Relaxed structures from a DFT study of randomly placed P atoms on Al sites in Al (Fm-3m); 2.9 per 100 lattice sites

They can include metastable forms, forms that only their symmetry keeps from distorting, and reference structures, such as a clean host or a free molecule. Many lattices were held, and may come from another functional. Learned potentials proposed many of the starting structures, and made any amorphous part.

A periodic cell (202 Al and 6 P atoms), relaxed in PBEsol with the lattice free:
208
Lattice="3.9969 -9.9847 10.0265 4.0154 -8.054 -12.1052 14.0184 6.0108 0.0084" pbc="T T T"
Al 18.017 -2.052 -12.09
Al 6.023 -8.082 -10.075
Al 8.035 -6.064 -10.102
Al 12.01 -6.074 -10.112
Al 10.011 -4.062 -10.077
Al 14.026 -4.08 -10.076
Al 18.06 -4.053 -10.109
Al 16.025 -2.069 -10.085
Al 6.018 -10.038 -8.101
Al 10.027 -10.041 -8.092
Al 8 -8.061 -8.109
Al 3.998 -8.043 -8.077
Al 12.004 -8.047 -8.101
Al 10.02 -6.057 -8.084
Al 6.01 -6.045 -8.09
Al 14.028 -6.042 -8.091
Al 18.001 -6.025 -8.096
Al 8.009 -4.057 -8.066
Al 12.013 -4.051 -8.075
Al 16.022 -4.059 -8.108
Al 14.018 -2.041 -8.075
Al 16.024 -0.034 -8.067
Al 5.99 -12.039 -6.094
Al 10.014 -12.044 -6.09
Al 8.006 -10.036 -6.105
Al 12.019 -10.045 -6.075
Al 6.003 -8.026 -6.067
Al 10.015 -8.039 -6.072
Al 14.019 -8.036 -6.068
Al 18.023 -8.027 -6.068
Al 4.01 -6.018 -6.053
Al 8.003 -6.047 -6.082
Al 12.031 -6.035 -6.072
Al 16.024 -6.022 -6.089
Al 10.016 -4.048 -6.057
Al 14.029 -4.024 -6.057
Al 18.036 -4.018 -6.071
Al 12.033 -2.034 -6.057
Al 16.029 -2.026 -6.079
Al 2.01 -4.035 -6.049
Al 6.005 -4.036 -6.037
Al 8.03 -2.03 -6.047
Al 14.037 -0.026 -6.047
P 16.072 -0.037 -4.205
Al 10.024 -14.058 -4.065
Al 12.021 -12.053 -4.068
Al 16.018 -12.051 -4.072
Al 8.007 -12.032 -4.078
Al 6.004 -10.018 -4.066
Al 10.007 -10.038 -4.065
Al 14.02 -10.038 -4.069
Al 18.016 -10.031 -4.069
Al 3.994 -7.994 -4.053
Al 8.002 -8.027 -4.066
Al 12.016 -8.032 -4.06
Al 16.017 -8.018 -4.058
Al 20.023 -8.022 -4.069
Al 10.012 -6.028 -4.053
Al 14.028 -6.019 -4.051
Al 18.023 -6.01 -4.055
Al 5.997 -6.004 -4.045
Al 3.972 -4.004 -3.986
Al 8.013 -4.021 -4.038
Al 12.031 -4.021 -4.05
Al 16.027 -4.001 -4.049
Al 6.042 -2.025 -4.038
Al 10.036 -2.022 -4.045
Al 14.048 -1.994 -4.037
Al 8.018 -0.013 -4.013
Al 12.044 -0.017 -4.038
Al 14.031 1.979 -4.011
Al 9.934 -15.972 -2.062
Al 16.01 -14.058 -2.069
Al 7.973 -14.008 -2.056
Al 12.016 -14.043 -2.063
Al 6 -12.012 -2.054
Al 10.004 -12.037 -2.055
Al 14.011 -12.045 -2.063
Al 18.016 -12.045 -2.063
Al 8.001 -10.024 -2.051
Al 12.016 -10.038 -2.051
Al 16.016 -10.032 -2.059
Al 20.021 -10.03 -2.054
Al 6.001 -7.998 -2.04
Al 10.01 -8.031 -2.041
Al 14.023 -8.027 -2.039
Al 18.024 -8.014 -2.045
Al 3.985 -5.98 -2.041
Al 8.021 -6.019 -2.034
Al 12.021 -6.02 -2.04
Al 16.023 -6.005 -2.043
Al 2.014 -3.974 -2.003
Al 6.039 -4.013 -2.019
Al 10.029 -4.017 -2.031
Al 14.025 -4.006 -2.026
Al 18.024 -3.984 -2.03
P 4.393 -2.024 -2.014
Al 8.052 -2 -2.023
Al 12.031 -2.004 -2.031
Al 16.025 -1.976 -2.034
Al 6.043 0.006 -1.998
Al 10.021 -0.001 -2.018
Al 14.051 0.026 -2.029
Al 11.998 2.003 -2.034
Al 14.042 4.012 -1.975
Al 8.009 -16.053 -0.054
Al 10.01 -14.04 -0.051
Al 16.021 -12.045 -0.059
Al 9.937 1.984 -0.077
Al 8.012 -12.018 -0.03
Al 12.006 -12.035 -0.045
Al 6.009 -10.004 -0.029
Al 10.005 -10.027 -0.035
Al 14.02 -10.029 -0.044
Al 18.021 -10.029 -0.047
Al 4.002 -7.987 -0.015
Al 8.003 -8.015 -0.028
Al 12.017 -8.021 -0.028
Al 16.024 -8.016 -0.035
Al 20.023 -8.013 -0.032
Al 5.997 -5.992 -0.027
Al 10.018 -6.014 -0.026
Al 14.027 -6.007 -0.021
Al 18.024 -5.996 -0.025
Al 3.989 -3.999 -0.024
Al 8.002 -3.984 -0.024
Al 12.024 -4.001 -0.017
Al 16.016 -3.98 -0.017
Al 5.984 -1.971 -0.018
Al 10.029 -1.993 -0.01
Al 14.012 -1.984 -0.012
Al 2.126 -1.948 -0.002
Al 7.981 -0.017 -0.011
Al 12.031 0.011 -0.043
Al 16.013 0.02 -0.011
P 3.633 0.275 0.025
Al 6.011 1.963 -0.002
Al 14.004 2.027 0.007
Al 12.011 3.996 -0.004
P 11.827 1.977 1.675
P 4.269 -2.231 1.903
Al 8.012 -14.024 1.969
Al 6.008 -11.998 1.985
Al 10.009 -12.021 1.98
Al 14.018 -12.03 1.967
Al 8.011 -10.01 1.999
Al 12.014 -10.02 1.976
Al 16.028 -10.012 1.972
Al 6.002 -7.993 1.995
Al 10.014 -8.019 1.99
Al 14.025 -8.009 1.982
Al 18.02 -7.998 1.986
Al 3.992 -5.981 1.987
Al 8.029 -6.019 1.988
Al 12.025 -6.009 1.985
Al 16.019 -5.993 1.99
Al 1.99 -3.976 1.996
Al 6.053 -4.032 1.991
Al 10.017 -4 1.991
Al 14.017 -3.989 1.994
Al 18.021 -3.982 2.001
Al 8.017 -1.991 1.99
Al 12.025 -1.973 1.995
Al 16.005 -1.96 2.004
Al 5.935 -0.047 1.987
Al 10.019 0.021 2.011
Al 13.997 0.051 2.011
Al 8.013 -12.014 4.021
Al 6.004 -10.002 4.016
Al 10.014 -10.016 4.005
Al 14.036 -10.008 3.984
Al 3.994 -7.979 4.003
Al 8.007 -8.018 4.026
Al 12.017 -8.011 3.988
Al 16.029 -8.003 3.999
Al 6.005 -5.99 4.008
Al 10.013 -6.009 4.007
Al 14.023 -6 4.007
Al 18.031 -5.991 4.02
Al 3.98 -3.968 3.982
Al 8.008 -4.001 4.014
Al 12.011 -3.985 3.995
Al 16.02 -3.985 4.008
Al 9.999 -1.992 4.015
Al 14.02 -1.979 4.015
Al 12.011 0.036 4.007
Al 16.014 0.035 4.011
Al 6.006 -12.018 6.015
Al 8.007 -10.036 6.043
Al 6.008 -8.009 6.037
Al 10.012 -8.018 6.004
Al 14.008 -8.01 6.002
Al 3.992 -5.985 6.021
Al 8.023 -6.013 6.027
Al 12.01 -5.994 6
Al 16.02 -5.996 6.015
Al 10.007 -4.001 6.025
Al 14.004 -3.987 6.017
Al 18.012 -3.983 6.025
Al 12.007 -1.971 6.013
Al 16.023 -1.976 6.031
P 11.98 -7.89 7.854
Al 6.02 -10.029 8.007
Al 4.003 -8.006 8.03
Al 8.045 -8.026 8.048
Al 10.022 -6.02 8.038
Al 14.001 -5.995 8.026
Al 16.006 -3.986 8.029

A periodic cell (202 Al and 6 P atoms), relaxed in PBEsol with the lattice free:
208
Lattice="4.0268 -8.0399 -12.0681 -11.9831 4.0252 -8.0164 7.9944 12.0448 -4.0326" pbc="T T T"
Al -1.942 4.003 -22.105
Al 0.043 6.032 -22.111
Al -5.949 -2.007 -20.093
Al -3.947 -0.003 -20.099
Al -1.953 2.006 -20.108
Al -3.965 4.013 -20.096
Al 0.027 4.034 -20.098
Al -1.979 6.029 -20.09
Al 2.027 6.034 -20.094
Al 6.021 6.015 -20.109
Al 0.015 8.032 -20.096
Al -5.961 -4.001 -18.072
Al -7.971 -1.999 -18.073
Al -3.964 -2.01 -18.083
Al -5.968 0.001 -18.08
Al -1.959 -0.013 -18.102
Al -3.965 2.005 -18.083
Al 0.029 2.009 -18.091
Al 4.022 2 -18.095
Al -1.976 4.012 -18.083
Al 2.019 3.998 -18.116
Al 6.022 4.012 -18.098
Al -3.97 6.025 -18.068
Al 0.024 6.025 -18.076
Al 4.014 6.025 -18.091
Al -1.974 8.033 -18.058
Al 2.015 8.03 -18.093
Al 0.021 10.045 -18.071
Al -3.975 -4.002 -16.064
Al 0.022 -4.022 -16.091
Al -5.979 -2.001 -16.055
Al -1.971 -2.009 -16.082
Al 2.016 -2.007 -16.089
Al -7.975 0 -16.053
Al -3.978 0.001 -16.074
Al 0.029 -0.009 -16.089
Al 4.016 -0.01 -16.094
Al -5.972 2.011 -16.061
Al -1.984 1.993 -16.07
Al 2.016 2.002 -16.083
Al 6.022 1.994 -16.091
Al -3.968 4.031 -16.071
Al 0.022 4.013 -16.081
Al 4.007 4.016 -16.088
Al 8.007 4.011 -16.099
Al -1.96 6.031 -16.061
Al 2.02 5.997 -16.107
Al 5.995 6.027 -16.086
Al -3.972 8.029 -16.063
Al 0.049 8.04 -16.072
Al 4.006 8.054 -16.094
Al 2.033 10.048 -16.058
Al -1.971 10.053 -16.048
P 2.058 7.849 -14.265
Al 0.025 -6.029 -14.076
Al -1.983 -4.013 -14.07
Al 2.013 -4.013 -14.065
Al -3.991 -2 -14.052
Al 0.004 -2.008 -14.058
Al 4.02 -2.024 -14.082
Al -1.974 -0.011 -14.084
Al 2.014 -0.009 -14.071
Al 6.012 -0.017 -14.081
Al -3.989 2.016 -14.072
Al 0.011 1.986 -14.059
Al 4.01 1.995 -14.072
Al 8.017 1.999 -14.072
Al -1.977 3.988 -14.073
Al 2.012 4.003 -14.068
Al 6.01 4.003 -14.08
Al 10.008 4.017 -14.075
Al 0.035 6.009 -14.063
Al 3.992 6.013 -14.068
Al 7.999 6.021 -14.086
Al -1.956 8.03 -14.063
Al 5.981 8.025 -14.076
Al 3.974 10.021 -14.061
Al -1.964 12.087 -14.087
Al -5.962 -0.005 -14.041
Al -7.963 2.015 -14.044
Al -5.971 4.019 -14.047
Al -3.972 6.023 -14.045
Al -5.959 8.035 -14.034
Al -3.939 10.026 -14.034
Al 0.027 10.015 -14.028
P -3.895 0.132 -12.254
Al 4.02 -8.02 -12.07
Al 2.018 -6.023 -12.063
Al -0.006 -4.016 -12.061
Al 4.012 -4.026 -12.07
Al 2.008 -2.015 -12.064
Al 6.014 -2.016 -12.07
Al -0.003 -0.009 -12.058
Al 4.008 -0.012 -12.06
Al 2.005 1.992 -12.055
Al 6.008 1.999 -12.055
Al 4.008 4.007 -12.061
Al 8.003 4.014 -12.067
Al -1.969 5.975 -12.087
Al 1.994 6.028 -12.056
Al 5.993 6.023 -12.056
Al 10.002 6.022 -12.065
Al 3.961 8.049 -12.09
Al 7.992 8.022 -12.067
Al 0.017 8.052 -12.097
Al 1.986 10.061 -12.05
P -1.766 10.508 -12.069
Al 0.14 12.198 -12.073
Al -2.017 -1.993 -12.05
Al -7.958 0.002 -12.037
Al -9.959 2.032 -12.037
Al -5.959 2.002 -12.014
Al -2.003 1.992 -12.028
Al -7.961 4.034 -12.047
Al -3.972 4.009 -12.048
Al 0.014 3.995 -12.048
Al -5.944 6.044 -12.039
Al -3.854 8.069 -12.015
Al -5.928 10.05 -12.038
Al -3.947 12.065 -12.047
Al -1.957 14.112 -12.048
P -1.793 7.759 -10.24
Al -0.005 -2.025 -10.055
Al 4.012 -2.019 -10.057
Al -5.958 -0.02 -10.07
Al 6.011 -0.006 -10.052
Al 4.004 6.016 -10.052
Al 1.994 8.036 -10.076
Al 5.98 8.028 -10.062
Al 10 8.032 -10.052
Al -0.083 9.997 -10.067
Al 2.002 -4.023 -10.049
Al -2.037 -0.007 -10.049
Al 2.003 -0.01 -10.046
Al -7.953 2.025 -10.03
Al -4.018 2.001 -10.011
Al 0.003 1.989 -10.037
Al 4.011 1.994 -10.041
Al -9.975 4.039 -10.037
Al -5.984 4.03 -10.03
Al -1.993 3.993 -10.042
Al 2.022 3.997 -10.048
Al 6.006 4.007 -10.043
Al -7.98 6.043 -10.047
Al -3.962 6.02 -10.043
Al 0.036 5.972 -10.036
Al 8.001 6.027 -10.046
Al -5.94 8.027 -10.039
Al -7.967 10.048 -10.036
Al -3.924 10.026 -10.032
Al 3.986 10.046 -10.049
Al 1.99 12.032 -10.036
Al -1.986 12.087 -10.029
Al 0.012 14.076 -10.042
Al -0.019 -0.029 -8.061
Al -2 6.038 -8.055
Al -0.001 8.04 -8.051
Al -0.001 12.051 -8.052
Al -2.009 -2.004 -8.017
Al 2.002 -2.013 -8.029
Al -4.007 0.025 -8.042
Al 4 0.001 -8.036
Al -1.99 2.018 -8.022
Al 1.99 2.009 -8.024
Al 5.999 1.999 -8.036
Al -7.964 4.031 -8.033
Al -3.985 4.016 -8.033
Al -0.001 4.009 -8.021
Al 4.013 4.021 -8.033
Al -5.984 6.016 -8.024
Al 2.004 6.028 -8.037
Al 6.018 6.022 -8.02
Al -3.974 8.033 -8.042
Al 3.996 8.028 -8.037
Al 8.006 8.035 -8.039
Al -2.003 10.038 -8.044
Al 1.99 10.04 -8.043
Al 5.998 10.036 -8.037
Al 3.992 12.049 -8.043
P -5.815 2.059 -7.817
P -0.014 1.782 -6.189
Al -1.991 8.027 -6.054
Al 0 -2.019 -6.026
Al -2.01 -0.006 -6.021
Al 1.998 -0.001 -6.022
Al -3.971 2 -5.992
Al 3.997 2.003 -6.022
Al -5.996 4.003 -6.017
Al -1.99 4.005 -6.027
Al 1.987 4.001 -6.018
Al -3.994 6.001 -6.03
Al -0.003 6.005 -6.03
Al 4.002 6.012 -6.015
Al 1.985 8.028 -6.035
Al 6.008 8.028 -6.031
Al 3.987 10.03 -6.026
Al 8.005 10.041 -6.033
Al 5.986 12.047 -6.039
Al 0.003 0.005 -4.032
Al -1.977 2.017 -4.028
Al 1.99 2.033 -4.044
Al 0.003 4.012 -4.03
Al 4.024 4.023 -4.011
Al 2.005 6.029 -4.017
Al 4.01 8.023 -4.021
Al 5.998 10.039 -4.025
Al 0.001 2.011 -2.026
Al 2.001 4.022 -2.011

A periodic cell (202 Al and 6 P atoms), relaxed in PBEsol with the lattice free:
208
Lattice="0.1942 7.9889 12.0217 0.0311 -12.0036 8.0277 16.0977 0.0916 0.1992" pbc="T T T"
P 4.31 -1.986 2.134
Al 8.096 -1.958 2.109
Al 12.08 -1.948 2.125
Al 2.076 -0.124 2.057
Al 6.081 0.022 2.087
Al 10.1 0.053 2.119
Al 14.097 0.077 2.147
Al 16.028 -1.918 2.15
Al 2.024 -5.942 4.039
Al 4.011 -3.883 4.046
P 1.587 -2.076 3.957
P 14.036 -1.954 3.952
Al 2.067 1.949 4.018
Al 6.03 -5.938 4.099
Al 8.101 -3.955 4.114
Al 6.121 -1.978 4.112
Al 10.13 -1.954 4.132
Al 4.061 -0.071 4.052
Al 8.119 0.036 4.113
Al 6.081 2.008 4.084
Al 10.138 2.043 4.13
Al 12.116 -3.949 4.152
Al 16.041 -3.934 4.201
Al 12.144 0.045 4.154
Al 16.09 0.06 4.192
Al 14.151 2.071 4.166
Al 0.055 -6.007 6.02
Al 2.079 -3.981 6.038
Al 2.099 -0.041 6.011
Al 0.092 1.972 6.002
Al 2.052 -7.957 6.06
Al 6.055 -7.959 6.103
Al 10.09 -7.951 6.141
Al 4.07 -5.972 6.076
Al 8.093 -5.969 6.127
Al 6.099 -3.981 6.104
Al 4.106 -1.998 6.079
Al 8.141 -1.964 6.127
Al 12.165 -1.943 6.146
Al 6.128 0.029 6.099
Al 10.155 0.046 6.14
Al 4.114 1.995 6.057
Al 8.14 2.037 6.109
Al 6.125 4.023 6.08
Al 10.171 4.049 6.133
Al 14.13 -7.92 6.176
Al 12.126 -5.948 6.162
Al 10.131 -3.96 6.152
Al 14.142 -3.927 6.182
Al 16.14 -1.94 6.208
Al 14.169 0.042 6.164
Al 12.17 2.052 6.152
Al 14.193 4.069 6.178
Al 0.063 -8.016 8.02
Al 0.079 -4.013 8.022
Al 2.094 -2.004 8.039
Al 0.114 -0.015 8.011
Al 2.127 1.994 8.017
Al 0.126 3.991 7.999
Al 2.056 -9.998 8.064
Al 6.075 -9.987 8.103
Al 10.102 -9.948 8.137
Al 4.081 -7.991 8.084
Al 8.104 -7.965 8.129
Al 2.085 -5.981 8.078
Al 6.096 -5.973 8.128
Al 10.131 -5.964 8.149
Al 4.11 -3.99 8.091
Al 8.128 -3.965 8.129
Al 6.126 -1.973 8.094
Al 10.172 -1.956 8.141
Al 4.126 0.015 8.079
Al 8.16 0.032 8.115
Al 6.147 2.027 8.094
Al 10.176 2.044 8.135
Al 4.141 4.019 8.052
Al 8.17 4.036 8.114
Al 14.132 -9.923 8.181
Al 12.141 -7.938 8.165
Al 14.173 -5.92 8.198
Al 12.168 -3.95 8.181
Al 14.172 -1.929 8.186
Al 12.184 0.054 8.161
Al 14.199 2.052 8.173
Al 12.203 4.048 8.153
Al 0.087 -10.054 10.019
Al 0.123 -2.005 10.028
Al 0.141 1.984 10.007
Al 2.154 4.003 10.024
Al 0.158 5.99 10.015
Al 4.087 -10.034 10.087
Al 8.118 -9.962 10.134
Al 2.099 -7.997 10.091
Al 6.117 -7.998 10.107
Al 10.153 -7.955 10.147
Al 0.116 -6.013 10.058
Al 4.094 -5.998 10.122
Al 8.136 -5.969 10.132
Al 2.124 -3.993 10.086
Al 6.137 -3.971 10.11
Al 10.171 -3.962 10.149
Al 4.134 -1.975 10.086
Al 8.168 -1.966 10.124
Al 2.133 0.005 10.057
Al 6.166 0.026 10.103
Al 10.195 0.044 10.144
Al 4.157 2.024 10.078
Al 8.19 2.034 10.121
Al 6.174 4.03 10.099
Al 10.2 4.037 10.132
Al 4.182 6.016 10.083
Al 8.2 6.029 10.114
Al 12.235 6.053 10.143
Al 12.143 -9.937 10.163
Al 14.174 -7.947 10.193
Al 12.184 -5.943 10.179
Al 14.204 -3.914 10.217
Al 12.196 -1.949 10.169
Al 14.216 0.063 10.21
Al 12.219 2.055 10.159
Al 14.238 4.056 10.183
Al 0.115 -8.025 12.025
Al 0.134 -3.987 12.04
Al 2.17 6.005 12.026
Al 4.112 -8.004 12.077
Al 8.144 -7.971 12.128
Al 6.128 -5.983 12.107
Al 4.15 -3.959 12.097
Al 8.171 -3.972 12.132
Al 2.154 -1.958 12.086
Al 6.178 -1.961 12.119
Al 10.198 -1.963 12.146
Al 4.182 0.041 12.097
Al 8.199 0.04 12.126
Al 2.175 2.021 12.06
Al 6.199 2.047 12.104
Al 10.213 2.037 12.136
Al 4.178 4.044 12.088
Al 8.216 4.037 12.116
Al 12.229 4.04 12.146
Al 6.213 6.028 12.116
Al 10.243 6.038 12.127
Al 4.206 7.992 12.078
Al 12.189 -7.942 12.183
Al 10.191 -5.955 12.156
Al 14.229 -5.928 12.216
Al 12.203 -3.942 12.181
Al 14.232 -1.905 12.225
Al 12.216 0.053 12.177
Al 14.246 2.045 12.205
Al 16.26 4.076 12.209
Al 14.24 6.06 12.16
P 2.159 -5.676 12.32
Al 16.233 0.104 12.257
Al 2.136 -7.986 14.027
Al 0.15 -6.011 14.018
Al 0.197 2.018 14.024
Al 4.151 -5.987 14.089
Al 8.18 -5.968 14.133
Al 6.184 -3.98 14.107
Al 4.192 -1.955 14.109
Al 8.198 -1.963 14.138
Al 2.178 0.021 14.082
Al 6.21 0.057 14.113
Al 8.24 2.037 14.133
Al 4.207 2.058 14.091
Al 6.257 4.028 14.113
Al 10.268 4.031 14.141
Al 2.217 4.077 14.061
Al 12.222 -5.938 14.177
Al 2.163 -3.858 14.166
Al 10.217 -3.949 14.154
Al 14.239 -3.913 14.2
Al 12.231 -1.929 14.172
Al 16.223 -1.869 14.236
Al 10.228 0.044 14.158
Al 12.246 2.036 14.165
Al 14.252 4.032 14.165
P 14.128 0.089 14.265
Al 0.216 -0.001 16.016
Al 2.172 -5.973 16.066
Al 6.192 -5.974 16.123
Al 4.2 -3.977 16.09
Al 8.211 -3.966 16.138
Al 6.205 -1.965 16.123
Al 4.219 0.04 16.087
Al 8.237 0.044 16.143
Al 10.221 -5.953 16.154
Al 14.256 -5.924 16.205
Al 12.249 -3.931 16.177
Al 16.26 -3.913 16.233
Al 10.24 -1.95 16.16
P 2.247 -1.873 16.246
Al 14.294 -1.901 16.195
Al 12.263 0.045 16.181
Al 10.282 2.036 16.158
Al 14.294 2.031 16.181
Al 0.235 -2.016 18.019
Al 2.207 -3.975 18.052
Al 6.235 -3.977 18.132
Al 4.234 -1.998 18.108
Al 8.258 -1.968 18.142
Al 10.257 -3.952 18.158
Al 14.287 -3.926 18.207
Al 12.289 -1.942 18.173
Al 0.225 -4.008 20.036
Al 8.27 -3.971 20.144
Al 12.286 -3.95 20.181
